Relaxed structures from a DFT study of an interstitial O2 molecule in amorphous In-Ga-Zn oxide (In:Ga:Zn = 3:1:1)

They can include metastable forms and reference structures, such as a clean host or a free molecule. Learned potentials proposed many of the starting structures, and made any amorphous part.

A periodic cell (Ga14In42O100Zn14, charge -2), relaxed in HSE06:
170
Lattice="13.0071 0 0 0 13.0071 0 0 0 13.0071" pbc="T T T"
O 11.815 0.788 0.004
O 3.671 10.756 0.241
O 8.177 8.319 0.293
O 6.409 10.426 0.423
O 10.349 5.699 0.496
Ga 5.031 5.967 0.492
Ga 1.79 6.775 0.646
Ga 11.623 7.047 0.596
Zn 11.479 10.338 0.619
O 6.925 5.453 0.741
Zn 8.362 10.326 0.713
O 8.949 0.68 0.803
Ga 8.08 2.242 0.856
In 12.584 2.445 0.942
In 3.195 3.577 0.862
In 1.839 10.238 0.932
O 4.769 12.968 0.91
Ga 3.031 0.62 1.085
O 1.139 3.816 1.093
O 1.567 12.549 1.124
O 5.382 7.655 1.201
O 6.334 2.255 1.525
O 11.948 8.66 1.495
Ga 5.046 10.996 1.511
O 4.486 4.79 1.983
In 7.427 7.272 1.954
O 11.591 11.757 2.081
Zn 10.03 0.03 2.216
O 8.641 3.401 2.234
O 11.741 3.638 2.372
In 6.545 4.194 2.386
In 10.098 4.991 2.441
O 8.888 11.24 2.374
O 3.446 1.883 2.47
O 1.827 6.656 2.453
O 11.932 6.385 2.662
O 1.058 10.051 2.8
In 0.444 4.976 2.897
O 4.202 9.989 2.889
O 5.689 12.077 2.962
O 0.341 1.496 3.051
O 9.074 6.689 3.051
In 0.443 12.148 3.092
In 5.622 1.199 3.158
Ga 12.266 8.121 3.235
O 6.316 6.073 3.441
In 3.548 5.887 3.489
O 7.453 8.951 3.456
Zn 10.498 10.902 3.538
O 2.36 12.765 3.739
O 10.336 1.142 3.797
Ga 2.088 1.605 3.764
O 2.153 4.269 3.827
In 7.482 11.397 3.925
Zn 2.229 9.069 4.048
In 5.494 8.729 4.131
O 10.953 9.141 4.137
O 7.423 0.616 4.177
In 11.854 2.607 4.219
In 8.641 2.431 4.281
O 6.597 3.253 4.275
In 4.042 11.638 4.413
O 9.975 4.084 4.459
O 3.676 7.768 4.466
In 9.153 8.11 4.543
O 0.343 8.137 4.785
O 12.232 11.726 4.795
O 12.591 4.549 4.976
O 4.784 0.628 5.098
O 9.249 11.522 5.115
O 5.837 10.547 5.21
In 6.318 5.181 5.303
O 4.234 5.239 5.368
O 2.663 10.442 5.356
Zn 10.795 12.984 5.449
O 1.997 2.076 5.527
Ga 10.923 5.146 5.64
O 10.441 6.908 5.747
In 12.442 9.908 5.696
In 2.162 4.297 5.905
O 6.133 7.392 5.886
O 11.852 1.704 6.088
In 6.868 0.838 6.206
O 8.713 1.805 6.311
O 8.604 8.969 6.438
O 1.986 6.327 6.523
In 3.971 7.036 6.554
In 3.634 1.344 6.722
Ga 0.585 7.413 6.716
O 7.049 4.394 7.003
Zn 0.423 1.918 7.132
Zn 5.546 10.663 7.117
Ga 7.278 7.903 7.213
O 0.731 9.161 7.173
O 11.018 9.979 7.223
In 9.095 11.13 7.18
O 3.585 3.48 7.286
O 10.501 4.465 7.312
In 2.424 10.433 7.381
O 7.057 12.108 7.392
O 10.555 12.735 7.477
O 5.56 1.635 7.637
In 10.333 1.92 7.636
O 0.855 3.913 7.578
In 10.302 7.95 7.616
O 4.067 11.966 7.575
O 3.752 8.822 7.713
O 12.282 6.834 7.945
O 0.934 11.787 8.001
O 8.485 6.821 8.062
O 2.026 1.388 8.17
O 5.003 6.167 8.249
Zn 12.007 11.553 8.198
In 5.431 3.938 8.261
O 6.362 9.145 8.265
In 12.165 4.596 8.53
In 8.51 4.801 8.5
O 12.078 2.391 8.865
In 2.275 3.287 9.007
In 5.592 12.962 8.957
O 9.357 3 9.117
O 8.813 10.754 9.235
In 4.775 7.904 9.344
In 1.902 12.825 9.527
O 10.328 8.386 9.676
Ga 7.212 10.077 9.684
O 6.932 4.062 9.76
O 4.168 3.385 9.898
O 11.959 11.045 10.066
O 5.899 11.249 10.103
O 3.841 0.225 10.229
O 3.034 6.944 10.178
In 12.131 7.478 10.263
O 6.423 1.199 10.427
O 11.887 5.433 10.388
In 8.232 2.037 10.488
O 0.805 8.636 10.473
Zn 10.236 10.344 10.491
O 2.208 10.947 10.563
O 1.752 4.287 10.703
O 9.907 0.79 10.774
In 11.797 1.651 10.81
O 7.324 8.642 10.799
Ga 0.447 10.408 10.826
O 0.556 0.558 10.89
O 8.877 5.666 10.941
In 3.704 5.161 11.005
O 4.341 9.116 11.051
Ga 2.547 8.387 11.166
In 4.698 1.897 11.447
In 4.226 11.37 11.356
In 9.101 7.664 11.463
O 5.516 6.412 11.638
In 7.03 4.834 11.69
Zn 0.262 4.689 11.793
Zn 10.378 4.724 11.814
O 11.823 3.354 12.089
O 11.086 7.96 12.055
O 8.231 3.135 12.266
O 4.926 3.848 12.386
In 6.006 8.611 12.443
Zn 9.965 12.826 12.415
O 5.159 0.034 12.545
O 9.918 10.857 12.46
O 0.191 10.723 12.643
Zn 0.361 12.716 12.607
O 2.955 1.841 12.733
O 0.2 6.297 12.904
O 3.15 5.716 13.004
O 2.181 8.414 12.961
